Relaxed surfaces of MoTa8N15 (C2/m)

Miller indices refer to the conventional cell with roughly a = 10.2 Å, b = 11.6 Å, c = 10.3 Å, beta = 90.6°. A slab's termination, or an adsorbate's site, needn't be the most stable one. Unless it was free, the lattice is the bulk crystal's, which may come from another functional.

A (010) slab (8 Mo, 120 N and 64 Ta atoms), relaxed in r2SCAN:
192
Lattice="14.4727 0 0 0.0821 14.5866 0 0 0 24.5799" pbc="T T F"
N 3.136 2.449 7.341
N 4.138 4.843 7.335
N 10.414 9.743 7.341
N 11.416 12.137 7.335
N 1.173 0.55 7.413
N 11.755 1.59 7.398
N 9.996 5.702 7.399
N 6.103 6.741 7.422
N 8.451 7.843 7.413
N 4.56 8.883 7.398
N 2.8 12.996 7.399
N 13.38 14.034 7.422
N 5.348 0.866 7.479
N 0.236 3.4 7.461
N 7.04 3.894 7.46
N 1.927 6.43 7.482
N 12.626 8.159 7.479
N 7.514 10.693 7.461
N 14.318 11.187 7.46
N 9.205 13.723 7.482
Ta 3.166 0.377 7.629
Ta 13.89 1.465 7.594
Ta 5.096 3.165 7.587
Ta 2.18 4.128 7.587
Ta 7.86 5.827 7.594
Ta 4.111 6.916 7.631
Ta 10.444 7.67 7.629
Ta 6.695 8.758 7.594
Ta 12.374 10.458 7.587
Ta 9.457 11.421 7.587
Ta 0.664 13.12 7.594
Ta 11.388 14.209 7.631
Mo 6 0.558 9.153
Mo 1.276 6.735 9.155
Mo 13.277 7.851 9.153
Mo 8.553 14.029 9.155
Ta 11.356 2.219 9.285
N 9.656 3.18 9.281
Ta 7.606 3.297 9.347
Ta 14.144 3.996 9.347
N 12.094 4.112 9.281
Ta 10.394 5.074 9.284
Ta 4.16 9.512 9.285
N 2.461 10.473 9.281
Ta 0.41 10.59 9.347
Ta 6.948 11.29 9.347
N 4.898 11.405 9.281
Ta 3.199 12.367 9.284
N 10.888 0.009 9.416
N 7.799 1.301 9.379
N 13.64 1.859 9.418
N 5.463 2.847 9.412
N 1.813 4.447 9.413
N 8.111 5.434 9.418
N 13.949 5.993 9.38
N 3.693 7.303 9.416
N 10.861 7.284 9.416
N 0.604 8.594 9.379
N 6.445 9.152 9.418
N 12.74 10.141 9.412
N 9.091 11.74 9.413
N 0.915 12.727 9.418
N 6.753 13.286 9.38
N 3.666 14.578 9.416
N 5.322 0.865 11.258
N 11.697 1.706 11.28
N 0.135 3.52 11.301
N 7.142 3.773 11.301
N 10.053 5.587 11.28
N 1.956 6.428 11.259
N 12.599 8.159 11.258
N 4.502 9 11.28
N 7.412 10.813 11.301
N 14.42 11.067 11.301
N 2.858 12.88 11.28
N 9.233 13.721 11.259
Ta 3.253 0.416 11.378
N 1.204 0.522 11.395
Ta 13.95 1.392 11.405
N 3.097 2.439 11.44
Ta 5.017 3.095 11.423
Ta 2.26 4.198 11.423
N 4.181 4.854 11.44
Ta 7.8 5.901 11.405
N 6.074 6.772 11.394
Ta 4.025 6.877 11.378
Ta 10.53 7.709 11.378
N 8.481 7.815 11.395
Ta 6.755 8.686 11.405
N 10.374 9.732 11.44
Ta 12.294 10.388 11.423
Ta 9.538 11.492 11.423
N 11.458 12.147 11.44
Ta 0.605 13.194 11.405
N 13.351 14.065 11.394
Ta 11.302 14.171 11.378
N 7.778 1.208 13.14
N 13.971 6.086 13.14
N 0.583 8.501 13.14
N 6.776 13.379 13.14
Ta 5.858 0.552 13.157
Ta 11.398 2.254 13.175
N 9.671 3.125 13.185
Ta 7.622 3.231 13.202
Ta 14.127 4.063 13.202
N 12.078 4.168 13.186
Ta 10.352 5.039 13.175
Ta 1.419 6.742 13.157
Ta 13.136 7.845 13.157
Ta 4.203 9.548 13.175
N 2.476 10.418 13.185
Ta 0.427 10.524 13.202
Ta 6.932 11.356 13.202
N 4.883 11.462 13.186
Ta 3.157 12.333 13.175
Ta 8.697 14.035 13.157
N 10.74 0.127 13.279
N 13.65 1.94 13.3
N 5.553 2.781 13.322
N 1.724 4.512 13.321
N 8.1 5.353 13.3
N 11.01 7.167 13.279
N 3.545 7.42 13.279
N 6.455 9.234 13.3
N 12.83 10.074 13.322
N 9.001 11.806 13.321
N 0.904 12.646 13.3
N 3.815 14.46 13.279
Ta 3.269 0.35 15.233
N 5.412 0.799 15.168
N 11.707 1.788 15.162
N 3.076 2.346 15.2
N 14.46 3.637 15.164
N 7.291 3.656 15.164
N 4.204 4.947 15.2
N 10.042 5.506 15.162
N 1.866 6.493 15.167
Ta 4.009 6.944 15.233
Ta 10.547 7.643 15.233
N 12.69 8.093 15.168
N 4.512 9.081 15.162
N 10.354 9.639 15.2
N 0.096 10.949 15.164
N 7.264 10.931 15.164
N 11.481 12.24 15.2
N 2.846 12.799 15.162
N 9.144 13.786 15.167
Ta 11.286 14.237 15.233
N 1.219 0.467 15.299
Ta 13.992 1.428 15.295
Ta 7.758 5.866 15.295
N 6.059 6.828 15.299
N 8.497 7.76 15.299
Ta 6.797 8.721 15.295
Ta 0.563 13.16 15.295
N 13.336 14.121 15.299
Mo 4.875 3.089 15.427
Mo 2.404 4.205 15.425
Mo 12.152 10.382 15.427
Mo 9.681 11.498 15.425
Ta 14.041 4.024 16.949
Ta 6.846 11.317 16.949
Ta 5.779 0.482 16.993
Ta 11.458 2.182 16.986
Ta 7.709 3.27 16.95
Ta 10.293 5.113 16.986
Ta 1.5 6.812 16.993
Ta 13.056 7.775 16.993
Ta 4.263 9.475 16.986
Ta 0.513 10.563 16.95
Ta 3.098 12.406 16.986
Ta 8.777 14.105 16.993
N 10.639 0.247 17.119
N 5.527 2.781 17.101
N 1.752 4.51 17.098
N 11.112 7.046 17.12
N 3.444 7.54 17.119
N 12.804 10.074 17.101
N 9.03 11.804 17.098
N 3.917 14.34 17.12
N 7.739 1.197 17.239
N 13.592 2.057 17.182
N 9.702 3.096 17.167
N 12.05 4.199 17.158
N 8.157 5.238 17.181
N 14.014 6.097 17.245
N 0.543 8.491 17.239
N 6.397 9.35 17.182
N 2.506 10.39 17.167
N 4.854 11.493 17.158
N 0.962 12.531 17.181
N 6.819 13.39 17.245

A (010) slab (8 Mo, 120 N and 64 Ta atoms), relaxed in r2SCAN:
192
Lattice="14.4727 0 0 0.0821 14.5866 0 0 0 24.5799" pbc="T T F"
N 1.135 0.483 7.183
N 4.09 4.796 7.194
N 8.412 7.776 7.183
N 11.367 12.089 7.194
N 5.19 0.944 7.38
N 11.781 1.532 7.375
N 10.006 5.688 7.447
N 12.467 8.237 7.38
N 4.586 8.825 7.375
N 2.81 12.981 7.447
N 0.215 3.394 7.47
N 7.037 3.865 7.474
N 1.97 6.443 7.524
N 7.492 10.687 7.47
N 14.315 11.159 7.474
N 9.248 13.736 7.524
Ta 3.202 0.395 7.628
Ta 13.898 1.408 7.575
N 3.037 2.435 7.616
Ta 5.06 3.089 7.593
Ta 2.161 4.144 7.614
Ta 7.844 5.802 7.585
N 6.091 6.677 7.62
Ta 10.479 7.689 7.628
Ta 6.703 8.701 7.575
N 10.315 9.729 7.616
Ta 12.337 10.382 7.593
Ta 9.439 11.437 7.614
Ta 0.648 13.095 7.585
N 13.369 13.97 7.62
Ta 4.099 6.872 7.652
Ta 11.376 14.165 7.652
Mo 5.871 0.536 9.194
Mo 1.29 6.764 9.206
Mo 13.148 7.829 9.194
Mo 8.567 14.057 9.206
N 7.769 1.233 9.335
Ta 11.372 2.197 9.278
N 9.653 3.129 9.28
Ta 7.611 3.286 9.326
Ta 14.12 3.957 9.32
N 12.093 4.096 9.277
Ta 10.371 5.055 9.276
N 13.968 6.038 9.297
N 0.574 8.527 9.335
Ta 4.177 9.49 9.278
N 2.458 10.422 9.28
Ta 0.416 10.58 9.326
Ta 6.924 11.25 9.32
N 4.898 11.389 9.277
Ta 3.176 12.348 9.276
N 6.773 13.331 9.297
N 10.872 0.023 9.436
N 13.668 1.84 9.41
N 5.471 2.835 9.415
N 1.764 4.475 9.432
N 8.134 5.395 9.42
N 3.677 7.316 9.436
N 10.922 7.268 9.426
N 6.473 9.133 9.41
N 12.748 10.129 9.415
N 9.042 11.768 9.432
N 0.939 12.689 9.42
N 3.727 14.561 9.426
N 5.329 0.867 11.26
N 11.709 1.715 11.274
N 0.121 3.518 11.303
N 7.143 3.758 11.297
N 10.051 5.594 11.289
N 1.954 6.437 11.264
N 12.606 8.16 11.26
N 4.514 9.008 11.274
N 7.398 10.811 11.303
N 14.421 11.052 11.297
N 2.856 12.888 11.289
N 9.232 13.73 11.264
Ta 3.249 0.413 11.38
N 1.206 0.517 11.395
Ta 13.953 1.388 11.407
N 3.098 2.438 11.416
Ta 5.02 3.097 11.422
Ta 2.252 4.193 11.414
N 4.174 4.852 11.431
Ta 7.808 5.888 11.4
N 6.079 6.767 11.393
Ta 4.039 6.879 11.387
Ta 10.526 7.706 11.38
N 8.484 7.811 11.395
Ta 6.758 8.681 11.407
N 10.376 9.732 11.416
Ta 12.298 10.391 11.422
Ta 9.529 11.487 11.414
N 11.451 12.145 11.431
Ta 0.612 13.181 11.4
N 13.357 14.061 11.393
Ta 11.316 14.172 11.387
N 13.978 6.088 13.149
N 6.783 13.381 13.149
Ta 5.855 0.549 13.158
N 7.777 1.208 13.164
Ta 11.395 2.259 13.173
N 9.669 3.129 13.185
Ta 7.626 3.234 13.2
Ta 14.114 4.061 13.193
N 12.073 4.173 13.187
Ta 10.345 5.052 13.179
Ta 1.428 6.746 13.165
Ta 13.132 7.843 13.158
N 0.582 8.502 13.164
Ta 4.2 9.552 13.173
N 2.473 10.423 13.185
Ta 0.431 10.527 13.2
Ta 6.919 11.354 13.193
N 4.878 11.466 13.187
Ta 3.15 12.345 13.179
Ta 8.705 14.04 13.165
N 10.754 0.129 13.277
N 13.639 1.932 13.306
N 5.546 2.78 13.32
N 1.725 4.503 13.316
N 8.102 5.346 13.291
N 11.009 7.182 13.283
N 3.559 7.422 13.277
N 6.444 9.225 13.306
N 12.823 10.073 13.32
N 9.003 11.796 13.316
N 0.906 12.639 13.291
N 3.814 14.475 13.283
N 14.475 3.624 15.144
N 1.915 6.465 15.148
N 7.28 10.917 15.144
N 9.193 13.758 15.148
N 5.404 0.811 15.165
N 11.68 1.807 15.169
N 3.106 2.413 15.245
N 7.231 3.672 15.154
N 10.018 5.545 15.159
N 12.682 8.105 15.165
N 4.485 9.1 15.169
N 10.383 9.707 15.245
N 14.508 10.966 15.154
N 2.823 12.838 15.159
Ta 3.264 0.36 15.254
N 1.222 0.518 15.299
Ta 13.976 1.449 15.301
N 4.184 4.902 15.282
Ta 7.781 5.885 15.304
N 6.059 6.844 15.303
Ta 4.033 6.983 15.26
Ta 10.541 7.654 15.254
N 8.499 7.811 15.299
Ta 6.781 8.743 15.301
N 11.462 12.196 15.282
Ta 0.586 13.178 15.304
N 13.336 14.138 15.303
Ta 11.31 14.276 15.26
Mo 5.004 3.111 15.386
Mo 2.39 4.176 15.373
Mo 12.282 10.404 15.386
Mo 9.667 11.47 15.373
Ta 14.054 4.068 16.928
Ta 6.858 11.361 16.928
Ta 5.815 0.558 16.987
N 7.838 1.211 16.964
Ta 11.45 2.239 17.005
Ta 7.673 3.251 16.952
N 12.061 4.263 16.96
Ta 10.309 5.138 16.995
Ta 1.518 6.796 16.966
Ta 13.093 7.851 16.987
N 0.642 8.504 16.964
Ta 4.255 9.532 17.005
Ta 0.478 10.544 16.952
N 4.866 11.556 16.96
Ta 3.114 12.432 16.995
Ta 8.796 14.089 16.966
N 10.66 0.253 17.11
N 1.71 4.497 17.056
N 8.147 5.252 17.133
N 11.115 7.075 17.106
N 3.465 7.546 17.11
N 8.987 11.791 17.056
N 0.951 12.545 17.133
N 3.92 14.368 17.106
N 13.567 2.115 17.205
N 5.685 2.703 17.2
N 6.371 9.408 17.205
N 12.962 9.996 17.2
N 9.74 3.164 17.396
N 14.063 6.144 17.386
N 2.545 10.457 17.396
N 6.867 13.438 17.386

A (110) slab (8 Mo, 120 N and 64 Ta atoms), relaxed in r2SCAN:
192
Lattice="12.8472 0 0 3.6135 12.3957 0 0 0 29.8478" pbc="T T F"
N 7.082 0.421 7.489
N 9.951 2.669 7.494
N 2.465 6.619 7.489
N 5.334 8.867 7.494
N 9.997 5.771 7.647
N 5.38 11.969 7.647
N 4.158 1.374 7.659
N 12.388 7.572 7.659
N 12.862 4.323 8.089
N 8.245 10.521 8.089
Ta 8.767 1.191 8.338
Ta 4.15 7.389 8.338
Mo 5.702 1.625 8.445
Ta 9.146 4.281 8.416
Mo 13.932 7.823 8.445
Ta 4.529 10.478 8.416
Ta 11.63 5.925 8.611
Ta 7.013 12.123 8.611
Ta 11.664 2.773 8.729
Ta 7.047 8.971 8.729
Ta 1.864 5.089 8.755
Ta 10.095 11.287 8.755
N 7.731 2.576 9.109
N 3.114 8.774 9.109
N 10.587 0.996 9.336
N 5.97 7.194 9.336
N 3.826 5.654 9.443
N 12.056 11.852 9.443
N 10.671 4.115 9.687
N 6.054 10.313 9.687
N 5.482 0.159 9.766
N 13.713 6.357 9.766
N 5.239 2.872 10.021
N 8.118 5.079 9.958
N 13.469 9.069 10.021
N 3.501 11.277 9.958
N 12.899 2.012 10.086
N 2.247 3.603 10.069
N 8.282 8.21 10.086
N 10.478 9.801 10.069
N 2.874 0.514 10.495
N 11.104 6.711 10.495
Ta 11.747 0.485 10.727
Ta 7.13 6.683 10.727
Ta 3.988 4.324 10.766
Ta 12.218 10.521 10.766
Ta 7.073 3.423 10.9
Ta 15.304 9.621 10.9
Ta 1.705 2.07 11.259
Ta 9.936 8.268 11.259
Ta 4.778 1.195 11.449
Ta 9.916 5.029 11.429
Ta 13.008 7.393 11.449
Ta 5.299 11.227 11.429
N 6.002 4.925 11.619
N 14.232 11.123 11.619
N 8.8 3.445 12.026
N 4.183 9.643 12.026
N 6.625 1.815 12.075
N 14.855 8.013 12.075
N 0.73 0.354 12.185
N 8.96 6.552 12.185
N 3.576 2.523 12.276
N 11.807 8.721 12.276
N 11.001 1.235 12.509
N 3.499 5.264 12.511
N 6.384 7.432 12.509
N 11.73 11.462 12.511
N 11.145 4.375 12.746
N 6.529 10.572 12.746
N 13.294 5.993 12.758
N 8.677 12.19 12.758
N 1.063 2.842 13.046
N 9.293 9.04 13.046
Ta 5.398 5.791 13.347
Ta 13.628 11.989 13.347
Ta 6.907 0.411 13.388
Ta 10.011 2.78 13.393
Ta 2.291 6.609 13.388
Ta 5.394 8.978 13.393
Ta 12.835 1.113 13.906
Ta 12.857 4.333 13.862
Ta 8.218 7.311 13.906
Ta 8.24 10.531 13.862
Mo 3.181 3.462 13.989
Mo 11.411 9.66 13.989
N 8.855 1.068 14.166
N 4.238 7.266 14.166
N 4.943 4.112 14.548
N 7.059 5.734 14.543
N 13.173 10.31 14.548
N 15.289 11.932 14.543
N 11.813 2.659 14.722
N 1.911 4.82 14.719
N 7.196 8.857 14.722
N 10.141 11.018 14.719
N 6.32 1.378 15.129
N 9.264 3.539 15.126
N 14.55 7.576 15.129
N 4.648 9.737 15.126
N 1.172 0.464 15.305
N 3.287 2.086 15.3
N 9.402 6.662 15.305
N 11.518 8.284 15.3
N 12.223 5.13 15.682
N 7.606 11.328 15.682
Mo 5.049 2.736 15.858
Ta 8.242 5.085 15.942
Mo 13.28 8.934 15.858
Ta 3.626 11.282 15.942
Ta 8.221 1.865 15.986
Ta 3.604 8.063 15.986
Ta 2.833 0.407 16.501
Ta 11.067 3.418 16.455
Ta 14.17 5.787 16.46
Ta 11.063 6.605 16.501
Ta 6.45 9.615 16.455
Ta 9.553 11.985 16.46
N 7.167 3.356 16.802
N 15.398 9.554 16.802
N 7.784 0.205 17.09
N 9.932 1.823 17.102
N 3.167 6.403 17.09
N 5.315 8.021 17.102
N 4.731 0.934 17.337
N 10.077 4.963 17.339
N 12.962 7.132 17.337
N 5.46 11.161 17.339
N 4.654 3.675 17.572
N 12.884 9.873 17.572
N 7.501 5.844 17.663
N 15.731 12.042 17.663
N 12.278 2.753 17.822
N 1.606 4.382 17.773
N 7.661 8.95 17.822
N 9.836 10.58 17.773
N 2.228 1.273 18.229
N 10.459 7.471 18.229
Ta 11.162 1.169 18.418
Ta 3.453 5.003 18.399
Ta 6.545 7.367 18.418
Ta 11.683 11.201 18.399
Ta 6.525 4.128 18.588
Ta 14.756 10.326 18.588
Ta 1.157 2.775 18.948
Ta 9.387 8.973 18.948
Ta 4.242 1.874 19.082
Ta 9.33 5.713 19.121
Ta 12.473 8.072 19.082
Ta 4.714 11.91 19.121
N 5.357 5.684 19.353
N 13.587 11.882 19.353
N 5.983 2.595 19.778
N 2.992 3.326 19.827
N 8.179 4.186 19.761
N 14.213 8.793 19.778
N 11.222 9.524 19.827
N 3.562 10.384 19.761
N 12.96 1.118 19.889
N 8.343 7.316 19.89
N 2.748 6.039 20.081
N 10.978 12.237 20.081
N 10.406 2.082 20.161
N 5.789 8.28 20.161
N 4.404 0.544 20.405
N 12.635 6.742 20.405
N 10.491 5.202 20.512
N 5.874 11.4 20.512
N 13.347 3.621 20.739
N 8.73 9.819 20.739
Ta 6.366 1.108 21.093
Ta 9.413 3.425 21.119
Ta 14.596 7.306 21.093
Ta 4.796 9.623 21.119
Ta 9.448 0.273 21.237
Ta 4.831 6.471 21.237
Ta 11.931 1.917 21.431
Mo 2.529 4.573 21.403
Ta 7.315 8.115 21.431
Mo 10.759 10.771 21.403
Ta 12.311 5.007 21.51
Ta 7.694 11.205 21.51
N 8.216 1.875 21.758
N 3.599 8.073 21.758
N 11.081 0.426 22.2
N 4.072 4.824 22.189
N 6.464 6.624 22.2
N 12.303 11.021 22.188
N 11.127 3.528 22.354
N 13.995 5.777 22.359
N 6.51 9.726 22.354
N 9.379 11.975 22.359
